Relaxed crystal structures

CaMnO3 (Pnma), relaxed in r2SCAN+U:
{"group": "Pnma", "cell": {"a": 5.281, "b": 7.433, "c": 5.248}, "sites": [["Ca", "4c", 0.0381, 0.25, 0.4929], ["Mn", "4a", 0, 0, 0], ["O", "4c", 0.4879, 0.25, 0.5697], ["O", "8d", 0.2121, 0.5361, 0.7112]]}

MnTiO3 (R3c), relaxed in r2SCAN+U:
{"group": "R3c", "cell": {"a": 5.203, "c": 13.777}, "sites": [["Mn", "6a", 0, 0, 0.282], ["Ti", "6a", 0, 0, 0.0039], ["O", "18b", 0.0568, 0.342, 0.0671]]}

ZnMn2O3 (Imm2), relaxed in r2SCAN+U:
{"group": "Imm2", "cell": {"a": 3.27, "b": 9.888, "c": 4.736}, "sites": [["Zn", "2a", 0, 0, 0], ["Mn", "4d", 0, 0.3352, 1], ["O", "2b", 0, 0.5, 0.7359], ["O", "4d", 0, 0.1624, 0.7587]]}

BiMnO3 (Cc), relaxed in r2SCAN+U:
{"group": "Cc", "cell": {"a": 9.676, "b": 5.567, "c": 5.655, "beta": 125.35}, "sites": [["Bi", "4a", 0, 0.2494, 0], ["Mn", "4a", 0.2808, 0.2499, 0.8449], ["O", "4a", 0.0335, 0.3153, 0.633], ["O", "4a", 0.329, 0.488, 0.6241], ["O", "4a", 0.2637, -0.0389, 0.6368]]}

MnGa3O6 (P1), relaxed in r2SCAN+U:
{"group": "P1", "cell": {"a": 4.936, "b": 5.016, "c": 5.273, "alpha": 62.8, "beta": 89.76, "gamma": 61.71}, "sites": [["Mn", "1a", 0, 0, 0], ["Ga", "1a", 0.211, 0.576, 0.6255], ["Ga", "1a", 0.499, 0.0016, 0.4959], ["Ga", "1a", 0.7135, 0.5695, 0.1241], ["O", "1a", 0.1019, 0.1033, 0.2941], ["O", "1a", 0.2872, 0.11, 0.8002], ["O", "1a", 0.4275, 0.4644, 0.3281], ["O", "1a", 0.5831, 0.5226, 0.7977], ["O", "1a", 0.7993, 0.7964, 0.2983], ["O", "1a", 0.9093, 0.7939, 0.8059]]}

Zn3MnO4 (Pmn21), relaxed in r2SCAN+U:
{"group": "Pmn2_1", "cell": {"a": 6.547, "b": 5.672, "c": 5.264}, "sites": [["Mn", "2a", 0, 0.8352, 0], ["Zn", "2a", 0, 0.1719, 0.5005], ["Zn", "4b", 0.2506, 0.3349, -0.0001], ["O", "4b", 0.2566, 0.662, 0.8753], ["O", "2a", 0, 0.1792, 0.8763], ["O", "2a", 0, 0.8372, 0.3938]]}

Zn3MnO4 (P3m1), relaxed in r2SCAN+U:
{"group": "P3m1", "cell": {"a": 3.257, "c": 10.599}, "sites": [["Mn", "1b", "1/3", "2/3", 0], ["Zn", "1c", "2/3", "1/3", 0.2549], ["Zn", "1b", "1/3", "2/3", 0.4993], ["Zn", "1c", "2/3", "1/3", 0.7438], ["O", "1b", "1/3", "2/3", 0.1959], ["O", "1c", "2/3", "1/3", 0.4412], ["O", "1b", "1/3", "2/3", 0.6857], ["O", "1c", "2/3", "1/3", 0.9296]]}

Zn2MnO3 (Cc), relaxed in r2SCAN+U:
{"group": "Cc", "cell": {"a": 9.871, "b": 5.696, "c": 6.182, "beta": 121.66}, "sites": [["Mn", "4a", 0, 0.084, 0], ["Zn", "4a", 0.334, 0.0806, -0.0004], ["Zn", "4a", 0.6666, 0.082, 0.0073], ["O", "4a", 0.1347, 0.0906, 0.3889], ["O", "4a", 0.4596, 0.073, 0.3763], ["O", "4a", 0.7883, 0.0887, 0.3849]]}
